Relaxed structures: AlPd on amorphous Al2O3

The learned potential PET-MAD made the oxide and the electrode by melting and quenching. DFT then relaxed the atoms toward forces of 0.1 eV/Å.

A periodic stack of oxide and electrode (Al97O87Pd38), relaxed in r2SCAN:
222
Lattice="10.5 0 0 0 10.5 0 0 0 27.9132" pbc="T T T"
O 8.813 2.475 0.147
O 0.714 6.77 0.316
O 6.355 6.784 0.414
O 8.747 8.393 0.384
O 4.297 10.286 0.431
Al 1.505 3.103 0.47
O 8.951 5.88 0.545
Al 8.348 10.214 0.492
Al 4.642 1.414 0.737
O 3.302 2.622 0.686
O 0.086 4.044 1.131
Al 5.036 5.862 1.115
O 1.734 9.518 1.097
Al 7.378 7.837 1.348
O 0.874 1.563 1.441
O 3.422 6.484 1.431
O 6.89 9.468 1.55
Al 10.384 5.723 1.7
Al 9.137 2.414 1.913
O 8.519 0.713 2
O 5.774 1.502 2.088
O 7.773 3.547 2.44
O 5.715 5.158 2.531
Al 6.88 0.182 2.815
Al 1.966 9.586 2.814
O 1.072 6.332 2.905
Al 2.757 6.617 3.038
O 7.345 7.126 2.981
Al 7.627 5.252 3.075
Al 0.924 1.371 3.23
Al 6.393 2.713 3.223
O 9.367 5.598 3.31
O 2.643 0.612 3.433
O 10.14 2.59 3.409
O 0.37 10.118 3.521
O 2.748 8.256 3.735
O 3.326 5.344 4.073
O 6.072 9.512 4.138
O 7.166 1.406 4.184
O 5.04 3.241 4.22
Al 5.137 5.046 4.231
Al 0.091 6.246 4.416
Al 6.611 7.817 4.432
O 6.999 4.782 4.674
Al 0.009 3.18 5.04
O 5.321 6.709 4.99
O 1.348 2.042 5.069
Al 2.592 0.85 5.215
O 0.433 7.8 5.22
Al 0.084 9.574 5.179
O 0.808 4.813 5.303
Al 2.477 8.303 5.582
Al 2.588 5.046 5.704
Al 5.321 10.157 5.663
O 4.243 1.093 5.782
Al 7.785 1.472 5.84
O 1.749 9.907 5.847
Al 4.887 2.779 5.935
O 8.992 2.877 5.88
O 7.553 7.932 5.906
O 9.191 10.372 5.905
Al 7.716 4.144 6.178
O 4.226 8.848 6.159
O 2.881 6.718 6.338
O 3.769 4.013 6.392
O 6.57 2.794 6.501
O 6.751 0.127 6.59
Al 4.639 7.157 6.598
Al 7.997 9.403 6.776
O 8.35 5.481 6.987
Al 7.583 6.867 7.625
O 5.778 6.793 7.867
O 8.052 8.515 8.251
Al 9.273 1.542 9.632
Al 5.632 6.707 9.81
Pd 1.2 1.775 9.919
Al 2.212 9.814 9.852
Al 10.195 4.197 9.957
Al 2.853 6.999 10.068
Al 8.142 8.524 10.068
Pd 2.12 4.581 10.212
Pd 8.288 6.016 10.218
Pd 7.755 3.316 10.315
Al 0.055 7.171 10.286
Pd 10.261 9.84 10.264
Al 3.455 2.404 10.468
Pd 4.886 4.38 10.48
Pd 4.452 8.874 10.572
Pd 7.492 0.403 11.018
Pd 2.716 0.402 12.028
Pd 1.561 8.309 11.952
Al 5.227 0.468 12.083
Pd 9.811 1.599 12.148
Al 6.198 3.023 12.2
Pd 6.789 8.503 12.221
Al 1.306 3.25 12.255
Pd 6.483 5.586 12.271
Pd 0.455 5.65 12.27
Pd 3.611 6.256 12.28
Al 8.917 4.014 12.424
Al 9.424 9.494 12.527
Al 8.609 6.766 12.617
Pd 3.783 2.8 12.895
Al 3.96 8.704 13.014
Al 7.7 0.934 13.439
Al 4.771 4.788 14.054
Pd 10.261 7.716 14.139
Al 1.417 9.745 14.062
Pd 1.25 1.773 14.249
Al 2.189 6.968 14.195
Pd 5.774 9.991 14.43
Al 3.592 0.844 14.458
Pd 2.209 4.495 14.482
Al 7.484 5.026 14.497
Pd 5.309 7.187 14.514
Pd 8.876 2.815 14.637
Pd 5.981 2.501 14.73
Al 10.254 4.996 14.76
Al 7.852 8.536 14.753
Pd 9.629 0.013 14.97
Al 3.827 8.858 15.923
Al 3.783 3.174 15.993
Al 7.35 0.755 16.1
Al 3.597 5.874 16.322
Al 0.024 2.066 16.414
Pd 6.037 5.045 16.432
Pd 1.093 6.352 16.425
Pd 8.745 6.52 16.387
Al 0.179 8.661 16.362
Pd 1.902 0.087 16.514
Pd 4.645 0.856 16.687
Al 8.373 4.044 16.821
Al 6.477 7.456 16.823
Pd 1.655 3.723 17.249
Pd 8.332 9.247 17.314
Al 6.139 2.742 17.555
Pd 8.573 1.79 17.988
Pd 4.322 7.533 18.027
Al 6.107 9.702 18.2
Pd 4.182 4.311 18.341
Al 10.379 10.45 18.28
Pd 1.599 8.35 18.371
Al 2.996 2.099 18.518
Pd 9.954 4.766 18.586
Al 9.823 7.33 18.59
Al 3.555 9.878 18.595
Al 2.081 5.838 18.692
Pd 5.216 1.223 19.337
Al 0.348 2.513 19.267
Pd 1.707 0.447 19.782
O 2.147 5.91 20.513
O 9.634 7.39 20.464
O 8.052 4.574 20.697
O 4.952 4.469 20.849
O 6.712 6.966 21.122
O 6.183 1.874 21.185
Al 6.593 5.261 21.151
Al 0.679 6.748 21.171
Al 3.552 5.411 21.433
O 7.273 9.268 21.383
Al 9.469 3.971 21.464
Al 8.284 7.841 21.516
Al 6.684 0.333 21.879
Al 5.683 8.23 21.993
Al 5.47 3.168 22.07
O 0.126 5.256 22.12
O 4.104 7.008 22.154
O 5.064 9.929 22.348
O 1.28 7.787 22.499
O 2.857 4.412 22.799
O 6.133 4.697 22.929
O 9.085 3.207 22.958
O 8.992 7.6 23.179
O 7.474 0.795 23.303
O 4.608 2.249 23.328
Al 1.18 4.842 23.483
Al 2.801 7.283 23.454
Al 4.297 0.379 23.568
O 6.368 7.689 23.564
Al 2.923 2.842 23.947
O 2.634 0.924 23.965
Al 8.284 2.117 23.989
Al 5.758 6.074 24.006
Al 0.091 7.649 24.06
O 1.25 3.305 24.334
O 1.413 6.362 24.394
O 3.158 8.813 24.428
O 0.323 9.412 24.643
O 4.149 6.434 24.666
Al 7.896 7.658 24.662
Al 1.941 10.07 24.877
O 5.185 0.466 25.109
O 9.587 1.462 25.075
Al 5.329 2.221 25.313
O 7.051 2.583 25.271
O 7.957 9.367 25.277
O 6.941 6.185 25.374
O 3.838 3.2 25.467
Al 0.154 2.808 25.631
Al 9.482 10.249 25.552
O 9.52 7.317 25.65
Al 4.162 7.872 25.654
Al 6.424 9.993 25.973
O 9.91 4.249 26.155
O 5.565 8.552 26.27
O 2.071 10.248 26.611
O 1.083 2.115 26.957
Al 6.524 5.627 26.956
O 3.076 7.709 27.046
Al 7.266 2.393 27.11
O 7.238 0.519 27.189
O 5.388 2.35 27.238
Al 3.851 3.653 27.191
O 9.865 10.373 27.305
O 7.349 4.199 27.351
O 4.855 5.096 27.439
Al 9.693 7.194 27.397
O 2.309 4.585 27.524
Al 9.123 4.222 27.674
Al 2.341 6.303 27.835
Al 3.013 9.343 27.804
Al 0.921 0.5 27.853

A periodic stack of oxide and electrode (Al97O87Pd38), relaxed in r2SCAN:
222
Lattice="10.5 0 0 0 10.5 0 0 0 27.0793" pbc="T T T"
O 9.934 0.75 0.106
O 7.175 2.369 0.311
O 2.232 9.636 0.345
O 6.792 7.427 0.356
Al 2.163 7.726 0.589
O 2.375 1.559 0.716
Al 0.421 9.826 0.823
Al 8.291 1.068 0.899
O 4.046 7.783 0.851
Al 6.916 4.134 1.148
O 5.109 3.521 1.18
O 0.16 2.995 1.334
Al 1.333 4.444 1.341
O 2.221 6.125 1.44
O 0.586 8.147 1.512
O 10.316 5.262 1.973
Al 7.14 7.167 2.088
Al 2.579 0.463 2.16
O 6.557 5.54 2.3
O 0.851 0.2 2.505
O 8.616 0.62 2.523
O 7.88 3.569 2.517
Al 4.381 8.113 2.541
Al 4.092 3.295 2.62
Al 9.616 3.72 2.563
Al 10.407 6.912 2.55
O 2.522 4.11 2.77
O 8.7 7.304 2.949
O 6.1 8.424 2.854
O 3.766 1.578 3.098
Al 2.547 5.851 3.13
O 3.351 9.417 3.186
Al 10.009 0.875 3.528
O 4.013 6.674 3.606
O 1.148 6.655 3.813
O 10.039 2.652 3.927
Al 6.99 4.513 3.908
O 4.978 3.915 4.052
O 8.958 5.099 4.478
Al 6.361 9.181 4.484
O 6.13 0.408 4.613
Al 4.497 1.098 4.649
O 6.697 6.131 4.836
Al 8.41 6.817 4.758
Al 5.025 6.586 5.133
Al 3.233 9.053 5.065
O 9.974 0.121 5.164
O 7.498 3.218 5.15
O 7.788 8.573 5.203
Al 9.282 3.546 5.296
O 4.931 8.395 5.257
O 3.26 0.241 5.561
Al 0.997 6.787 5.602
O 9.868 7.47 5.641
Al 6.849 1.724 5.795
Al 4.211 3.689 5.756
O 2.203 8.001 5.905
Al 9.311 9.134 5.92
O 5.117 2.184 5.965
O 1.142 5.176 6.117
O 2.694 2.882 6.344
O 4.394 5.37 6.279
O 10.207 2.861 6.63
O 8.049 1.132 6.833
Al 9.859 1.019 6.894
Al 2.798 1.158 7.086
Al 1.239 3.799 7.147
O 1.097 0.847 7.542
O 9.554 9.683 7.544
Al 4.385 5.709 8.131
Pd 3.005 7.707 8.366
Al 5.428 8.442 8.653
Pd 6.704 0.264 8.966
Al 6.934 6.176 9.114
Pd 3.768 10.276 9.077
Al 1.346 0.123 9.217
Al 4.675 1.993 9.183
Pd 0.593 5.418 9.241
Al 9.249 9.436 9.293
Pd 2.881 3.858 9.36
Pd 9.128 1.575 9.722
Pd 8.459 4.336 9.735
Pd 5.556 4.258 9.824
Al 0.566 3.03 10.12
Pd 0.844 8.158 10.095
Al 2.666 6.197 10.314
Pd 7.243 8.357 10.391
Al 6.99 2.33 10.492
Al 9.253 6.696 10.486
Pd 4.361 7.96 10.977
Al 5.401 10.431 11.017
Pd 2.682 1.513 11.154
Pd 0.16 0.106 11.374
Al 2.491 9.47 11.629
Al 8.188 10.329 11.735
Al 4.721 2.808 11.805
Al 6.387 6.513 11.829
Pd 10.138 4.788 11.945
Al 1.986 4.01 12.106
Al 9.263 2.439 12.212
Pd 4.289 5.235 12.241
Pd 7.145 4.149 12.306
Al 10.479 8.41 12.549
Pd 1.991 6.89 12.614
Pd 6.616 1.402 12.994
Pd 6.147 9.065 13.001
Pd 8.56 6.91 13.074
Al 4.199 0.485 13.418
Al 1.41 0.995 13.355
Al 4.295 7.508 13.521
Pd 3.198 2.774 13.832
Pd 9.382 0.582 13.97
Pd 0.35 3.237 14.202
Al 0.304 5.868 14.181
Al 5.608 3.656 14.283
Pd 2.539 9.215 14.287
Al 8.516 4.175 14.36
Al 3.001 5.204 14.426
Pd 6.302 5.973 14.436
Al 8.119 9.011 14.437
Al 0.171 8.901 15.227
Al 7.362 1.03 15.507
Al 4.842 9.437 15.541
Pd 5.023 1.619 15.552
Al 8.635 6.568 15.726
Pd 0.976 0.77 15.822
Pd 4.074 6.911 15.968
Al 1.947 3.024 16.198
Al 9.613 2.254 16.293
Pd 6.741 8.022 16.281
Pd 7.083 3.608 16.459
Pd 4.159 4.132 16.54
Pd 10.211 4.711 16.533
Al 2.409 8.465 16.697
Al 1.944 5.756 16.825
Pd 8.958 9.977 16.792
Pd 3.21 0.316 17.141
Al 5.963 5.772 17.18
Pd 0.063 7.489 17.324
Pd 6.136 10.448 17.43
Al 5.047 2.176 18.017
Al 0.743 9.948 17.99
Pd 8.047 1.808 18.189
Pd 8.135 5.851 18.227
Al 8.065 8.269 18.314
Al 9.431 3.859 18.775
Al 3.079 0.36 19.596
O 1.498 9.914 19.682
O 4.639 1.778 19.85
O 7.581 8.51 20.022
O 7.316 0.68 20.348
O 10.011 3.273 20.43
O 2.226 1.756 20.548
O 4.494 4.294 20.512
Al 8.665 1.991 20.615
O 4.381 9.886 20.627
Al 7.353 6.796 20.711
O 9.757 0.617 20.861
Al 5.635 0.669 20.852
Al 3.591 2.911 20.923
Al 8.415 9.808 20.873
O 5.487 6.984 21.011
Al 0.552 9.973 21.132
Al 0.978 2.813 21.297
O 9.879 8.689 21.368
O 7.13 5.009 21.524
Al 5.376 5.285 21.519
Al 4.369 8.295 21.488
O 2.124 4.1 21.579
O 2.718 7.978 21.881
O 8.173 2.377 22.343
O 5.856 1.109 22.525
O 7.815 7.24 22.513
O 7.929 9.78 22.617
Al 8.042 4.123 22.739
O 3.837 2.668 22.786
O 1.165 10.163 22.807
O 0.63 2.383 23.027
Al 3.129 4.283 22.999
Al 9.144 8.338 22.95
O 5.208 8.661 23.097
O 4.665 5.184 23.206
Al 1.726 8.46 23.194
Al 7.59 0.901 23.331
O 9.532 4.639 23.541
Al 6.72 7.95 23.726
O 0.149 7.802 23.774
Al 4.912 1.755 23.927
Al 0.529 0.879 23.97
Al 0.426 3.78 24.106
O 7.209 4.222 24.31
O 2.001 4.653 24.309
O 9.311 0.524 24.379
Al 4.157 9.281 24.379
O 2.662 8.55 24.62
O 3.852 0.486 24.689
O 6.523 0.909 24.807
Al 5.557 4.887 24.782
O 8.086 8.473 24.868
O 6.325 6.64 24.963
O 4.998 3.133 25.276
Al 8.718 4.465 25.375
O 1.431 1.242 25.466
Al 0.126 7.408 25.5
O 10.108 3.318 25.642
O 9.351 6.208 25.724
O 5.249 8.886 25.733
Al 8.955 9.962 25.769
Al 2.552 5.29 25.919
O 4.289 5.748 25.977
Al 7.737 6.785 26.089
O 1.615 6.792 26.196
Al 6.066 10.392 26.177
O 10.249 8.915 26.342
Al 2.926 0.593 26.362
Al 5.133 7.282 26.565
O 7.527 4.952 26.744
O 1.912 3.968 26.846
Al 0.734 2.288 26.871
Al 5.441 2.444 26.877
O 4.793 0.807 27.023
O 7.621 10.22 26.961

A periodic stack of oxide and electrode (Al97O87Pd38), relaxed in r2SCAN:
222
Lattice="10.5 0 0 0 10.5 0 0 0 27.9694" pbc="T T T"
O 8.508 8.363 0.088
O 0.158 10.353 0.214
O 6.246 0.112 0.436
O 8.415 1.871 0.525
O 5.902 7.416 0.521
Al 6.915 5.964 0.728
Al 9.741 7.235 0.844
Al 6.817 8.928 0.761
Al 9.883 1.095 1.039
Al 4.097 6.391 1.063
Al 2.148 8.775 1.394
Al 2.536 1.524 1.486
O 5.54 5.158 1.538
O 8.366 6.421 1.737
Al 7.293 0.952 1.839
O 0.766 7.616 1.803
O 0.77 1.794 1.973
O 3.393 2.872 2.011
O 3.643 7.94 2.041
O 2.773 5.556 2.067
O 2.513 10.35 2.199
O 6.43 2.301 2.475
O 7.001 9.541 2.459
O 9.025 0.664 2.579
Al 5.936 3.904 2.827
Al 1.415 6.25 3.03
Al 3.05 4.103 3.091
O 10.259 5.595 3.43
Al 10.401 1.224 3.501
Al 8.541 6.033 3.457
O 7.364 4.676 3.744
Al 3.895 8.004 3.798
Al 2.454 0.128 3.944
O 4.59 4.344 3.958
Al 7.031 8.904 4.089
O 1.813 4.65 4.207
O 8.367 7.661 4.25
O 2.225 7.29 4.279
O 5.598 7.748 4.32
O 2.742 1.747 4.383
O 10.022 2.661 4.398
O 0.744 10.359 4.419
Al 0.167 4.327 4.704
O 3.642 9.558 4.651
O 7.081 10.126 5.417
Al 7.527 4.375 5.534
O 5.462 2.234 5.566
O 8.957 5.484 5.613
Al 3.763 2.057 5.734
Al 4.5 4.729 5.674
O 3.958 6.428 5.976
Al 8.763 7.251 5.961
Al 6.811 1.316 6.096
O 8.011 2.731 6.138
O 6.119 5.246 6.148
Al 2.287 7.031 6.086
Al 5.624 7.114 6.086
Al 9.765 2.315 6.184
Al 0.436 9.753 6.167
O 0.349 3.69 6.422
O 3.324 3.655 6.399
O 1.999 8.767 6.543
Al 3.598 9.585 6.49
O 10.092 0.706 6.635
O 7.222 7.639 6.644
O 9.849 8.416 6.75
O 3.341 0.768 6.896
O 5.038 8.706 6.87
Al 1.824 4.006 7.329
O 1.694 5.89 7.289
Al 6.726 9.301 7.31
O 6.659 0.598 7.701
Al 2.802 1.084 8.623
Al 9.434 9.002 8.626
Al 1.892 5.838 9.14
Pd 0.429 0.509 9.322
Al 6.398 0.537 9.498
Pd 4.317 9.463 9.546
Pd 1.933 3.214 9.563
Pd 7.247 8.525 9.737
Pd 6.793 5.525 9.923
Al 4.986 7.231 10.309
Pd 3.955 4.83 10.402
Pd 4.281 1.629 10.462
Al 6.117 3.133 10.54
Al 2.194 9.807 10.624
Al 10.402 2.795 10.807
Pd 0.198 5.394 10.783
Pd 10.297 8.441 10.818
Pd 2.507 7.363 10.897
Al 8.522 6.71 11.328
Pd 8.119 1.5 11.45
Al 8.278 4.098 11.412
Al 10.373 0.328 11.724
Pd 5.696 10.188 11.831
Al 8.109 9.415 11.897
Pd 1.986 1.663 11.957
Al 5.73 5.381 12.179
Al 4.191 3.229 12.506
Al 1.534 4.027 12.739
Al 3.93 8.351 12.742
Pd 6.434 7.685 12.753
Al 1.01 6.822 12.894
Pd 1.566 9.405 13.046
Pd 3.393 5.744 13.09
Pd 6.683 3.249 13.217
Al 3.813 0.577 13.301
Pd 9.721 4.872 13.253
Pd 9.201 7.658 13.595
Al 6.849 0.71 13.707
Al 9.06 2.459 13.783
Pd 9.366 10.394 13.919
Al 7.474 5.8 14.102
Al 1.008 1.242 14.213
Pd 2.982 2.736 14.608
Pd 5.166 9.442 14.733
Al 5.086 6.972 14.944
Pd 5.228 4.546 15.042
Pd 2.585 7.662 15.057
Al 7.653 8.818 15.179
Pd 0.467 3.516 15.322
Al 2.518 5.129 15.347
Al 0.316 8.802 15.322
Pd 5.295 1.663 15.423
Al 9.877 6.037 15.394
Pd 8.191 4.042 15.63
Pd 2.652 10.453 15.565
Pd 8.014 1.211 15.945
Pd 0.03 0.538 16.471
Al 1.837 2.101 16.997
Al 6.206 10.385 17.044
Al 4.086 3.483 17.066
Al 6.485 5.413 17.091
Al 1.208 6.865 17.078
Pd 6.356 7.853 17.121
Al 4.02 8.749 17.07
Al 6.581 2.712 17.233
Pd 4.026 6.2 17.21
Al 10.027 4.273 17.444
Pd 8.543 9.473 17.679
Pd 3.985 0.92 17.827
Pd 1.943 4.506 17.84
Al 8.748 7.007 17.851
Al 1.771 9.978 17.89
Al 9.116 1.671 18.182
Pd 8.028 4.057 18.701
Pd 0.468 8.221 18.888
Al 2.503 6.543 19.27
Pd 10.306 5.628 19.394
O 9.155 1.077 19.856
Al 8.513 9.812 20.235
Al 8.129 2.005 20.981
O 3.002 6.556 21.006
O 10.167 9.271 20.975
O 6.853 3.224 21.182
O 7.369 0.372 21.301
O 4.76 1.224 21.287
O 6.585 5.791 21.31
O 7.967 8.301 21.286
O 5.212 8.706 21.301
O 2.627 9.895 21.322
O 1.241 1.551 21.48
O 3.51 3.433 21.538
O 9.44 5.906 21.503
Al 9.597 7.672 21.633
Al 3.458 8.312 21.641
Al 3.031 1.33 21.69
Al 5.215 2.923 21.718
Al 7.953 4.744 21.69
Al 6.473 7.449 21.687
Al 0.925 10.258 21.661
O 9.229 3.118 21.842
Al 5.767 10.354 21.832
Al 2.797 5.015 22.078
Al 0.407 2.916 22.312
O 1.073 4.593 22.472
O 10.451 7.407 23.234
Al 10.136 5.6 23.278
O 3.32 7.886 23.277
O 0.661 10.038 23.376
O 3.056 1.176 23.493
O 5.408 2.819 23.499
O 8.261 5.165 23.482
O 6.213 7.381 23.492
O 3.739 5.278 23.573
O 5.541 10.426 23.571
O 0.552 2.349 23.994
Al 4.512 6.897 24.127
Al 1.561 0.738 24.362
Al 4.624 1.382 24.359
Al 7.165 6.168 24.433
Al 0.884 8.449 24.44
Al 4.718 4.107 24.525
O 10.451 5.059 24.998
O 5.692 5.45 25.067
Al 5.664 9.469 25.103
O 2.099 9.609 25.294
O 3.862 2.849 25.419
Al 0.268 3.31 25.462
O 1.741 7.1 25.481
O 4.58 8.081 25.541
O 8.325 6.724 25.677
O 10.235 8.979 25.818
O 7.217 9.279 25.764
O 4.875 0.402 25.86
O 1.324 1.363 26.104
Al 8.604 8.441 26.234
O 9.238 3.398 26.345
Al 2.99 8.102 26.307
Al 9.184 5.292 26.414
Al 2.659 2.49 26.612
O 1.63 3.957 26.596
Al 1.56 5.806 26.705
Al 1.016 10.008 26.742
O 6.195 2.585 27.022
Al 5.248 1.198 27.389
Al 7.79 3.074 27.363
O 10.408 6.122 27.531
O 3.113 6.475 27.491
O 7.771 4.893 27.596
O 2.307 9.033 27.662
O 3.422 1.498 27.863

A periodic stack of oxide and electrode (Al97O87Pd38), relaxed in r2SCAN:
222
Lattice="10.5 0 0 0 10.5 0 0 0 27.4412" pbc="T T T"
O 7.72 3.113 0.087
O 8.73 5.697 0.093
O 7.996 0.395 0.229
Al 4.693 5.112 0.479
O 5.079 3.328 0.696
O 5.721 6.479 0.743
Al 7.504 6.976 0.651
O 2.976 5.321 0.997
O 3.572 8.386 0.972
O 4.35 0.65 1.158
Al 1.983 7.485 1.274
Al 2.756 10.102 1.331
Al 0.536 2.054 1.353
O 0.529 6.276 1.4
Al 6.678 3.151 1.576
O 6.823 8.553 1.56
O 1.384 3.487 1.829
Al 8.261 0.646 1.926
Al 5.139 7.945 1.9
O 1.878 1.065 2.006
O 1.344 9.048 2.022
O 6.713 1.467 2.347
O 9.593 1.793 2.34
O 8.307 6.735 2.252
Al 1.914 5.088 2.543
O 9.055 9.696 2.48
O 6.611 4.422 2.707
Al 5.152 0.653 2.818
Al 9.894 6.25 2.826
Al 7.992 8.355 2.923
O 2.495 6.814 2.962
O 4.851 9.421 2.998
Al 2.455 2.454 3.12
Al 0.143 9.252 3.334
O 3.097 4.118 3.516
O 5.428 7.049 3.529
O 3.992 1.668 3.696
O 0.411 5.148 3.761
O 9.837 7.739 3.851
Al 6.45 5.588 4.004
Al 9.998 1.621 4.076
O 1.136 2.254 4.348
Al 5.585 8.817 4.541
Al 2.901 7.282 4.594
O 7.394 8.585 4.583
O 10.398 10.457 4.579
O 8.454 1.658 4.82
O 7.886 5.993 4.937
O 5.686 0.2 4.964
Al 3.694 4.44 5.147
O 1.645 8.44 5.179
O 5.42 4.809 5.336
Al 8.796 7.4 5.407
Al 4.337 1.526 5.493
Al 0.777 5.156 5.515
O 2.538 5.766 5.518
O 4.113 8.357 5.487
Al 7.054 1.142 5.731
O 3.251 2.97 5.993
O 2.883 0.576 6.084
Al 1.639 2.103 6.086
Al 9.501 0.015 6.205
O 5.82 2.324 6.206
O 10.341 6.444 6.22
Al 2.839 9.353 6.276
O 0.641 3.705 6.503
O 9.562 8.749 6.454
Al 0.612 7.953 6.629
Al 6.303 3.984 6.744
O 0.095 1.33 6.826
O 7.932 0.274 6.928
O 8.106 3.473 7.107
Al 9.83 2.889 7.469
O 1.885 8.674 7.632
Pd 7.342 9.672 8.767
Al 7.873 3.896 8.867
Pd 5.855 5.106 9.121
Al 4.165 3.298 9.264
Al 1.922 8.945 9.455
Pd 4.587 8.854 9.527
Al 0.753 4.883 9.619
Al 6.715 7.496 9.61
Al 5.713 0.635 9.702
Pd 8.73 6.054 9.691
Pd 3.238 0.79 9.754
Pd 3.133 5.771 9.882
Pd 9.77 2.974 10.03
Pd 9.798 9.29 9.974
Al 0.705 0.889 10.089
Al 8.396 0.799 10.554
Pd 0.637 7.048 10.596
Pd 6.658 2.69 10.727
Pd 2.139 3.159 10.769
Al 7.224 5.168 11.471
Al 4.574 4.704 11.614
Pd 5.389 7.068 11.618
Pd 2.783 8.051 11.749
Al 4.329 1.987 11.771
Pd 7.438 9.114 11.798
Al 4.656 9.68 11.78
Al 9.071 7.107 12.017
Pd 10.165 4.768 12.168
Al 2.116 5.519 12.182
Al 0.385 9.167 12.178
Pd 2.214 0.395 12.343
Al 0.568 2.289 12.493
Al 8.475 2.968 12.519
Al 6.699 0.943 12.723
Pd 9.189 0.501 13.167
Pd 6.016 3.594 13.302
Pd 2.988 3.272 13.528
Pd 0.658 6.98 13.637
Pd 7.147 6.558 13.668
Al 5.922 8.716 13.903
Al 3.071 8.989 13.945
Pd 4.505 0.718 14.012
Pd 4.288 5.833 14.002
Al 8.758 8.644 14.328
Al 9.284 5.405 14.632
Pd 0.709 9.57 14.648
Al 2.034 1.244 14.7
Pd 0.339 3.426 14.661
Pd 8.186 2.882 15.002
Al 2.065 5.166 14.985
Pd 7.097 0.082 15.199
Al 5.823 2.254 15.415
Al 10.002 1.185 15.547
Al 6.63 4.832 15.543
Pd 2.589 7.436 15.732
Al 5.24 7.069 16.006
Pd 4.48 9.448 16.039
Al 0.072 7.527 16.198
Pd 8.052 7.045 16.289
Pd 3.988 4.085 16.412
Al 3.721 1.559 16.75
Pd 9.267 9.695 16.811
Al 1.596 3.003 16.865
Pd 1.71 0.089 17.137
Al 6.872 9.013 17.247
Al 8.001 1.502 17.319
Pd 9.736 3.338 17.411
Pd 1.267 5.498 17.366
Pd 5.742 0.72 17.799
Al 5.894 3.201 17.945
Pd 6.176 5.606 17.87
Al 9.232 5.696 17.984
Al 3.665 5.955 18.012
Al 2.263 8.277 17.97
Al 10.429 1.091 18.394
Pd 4.773 8.138 18.469
Al 3.643 10.381 18.832
O 9.314 6.075 19.779
O 0.033 0.737 20.25
O 2.922 0.482 20.473
Al 10.12 7.306 20.827
Al 1.319 10.126 20.799
Al 8.949 4.746 20.911
O 1.134 8.348 20.866
O 7.759 1.751 21.074
O 10.107 3.418 21.238
Al 9.442 1.717 21.257
O 7.28 4.436 21.323
O 4.878 2.935 21.4
Al 3.494 1.811 21.492
O 0.826 5.984 21.517
O 8.969 8.339 21.552
Al 6.617 2.838 21.715
O 2.499 3.275 21.819
O 6.198 7.291 21.766
Al 1.04 4.235 21.944
Al 2.042 7.211 22.117
O 3.337 5.888 22.295
O 3.487 8.342 22.337
Al 4.053 4.244 22.424
Al 7.468 8.447 22.402
O 8.98 5.718 22.471
Al 7.146 5.886 22.544
O 1.507 10.426 22.607
Al 4.71 7.021 22.746
O 3.964 0.918 23.021
O 9.455 1.082 22.964
O 6.92 9.938 22.987
O 5.595 5.138 23.052
Al 3.144 9.848 23.139
O 6.536 2.173 23.461
Al 7.731 0.81 23.564
O 0.654 4.506 23.634
Al 10.242 6.091 23.709
Al 0.396 0.598 23.826
O 7.5 7.281 23.821
O 1.039 7.425 23.757
O 4.18 3.541 24.113
Al 4.901 1.939 24.178
O 4.892 6.932 24.569
O 1.002 2.006 24.762
O 3.054 9.241 24.791
Al 5.022 5.089 24.858
Al 0.223 3.627 25.087
O 0.574 10.055 25.231
O 8.005 0.565 25.318
O 9.62 5.828 25.304
Al 6.527 7.349 25.295
Al 1.418 8.46 25.252
O 9.044 3.208 25.464
O 6.644 5.348 25.664
O 4.684 1.181 25.794
O 5.701 9.197 25.987
Al 4.105 9.906 26.07
Al 1.381 1.048 26.269
Al 8.165 4.598 26.267
O 3.979 4.873 26.292
O 0.876 4.538 26.504
Al 7.341 9.754 26.476
Al 8.626 1.782 26.601
O 7.727 7.981 26.551
O 1.18 7.488 26.737
O 2.586 2.467 26.965
Al 10.443 6.099 26.95
O 2.558 10.369 26.975
Al 2.466 4.236 27.081
O 10.44 1.58 27.208
Al 4.221 1.932 27.392
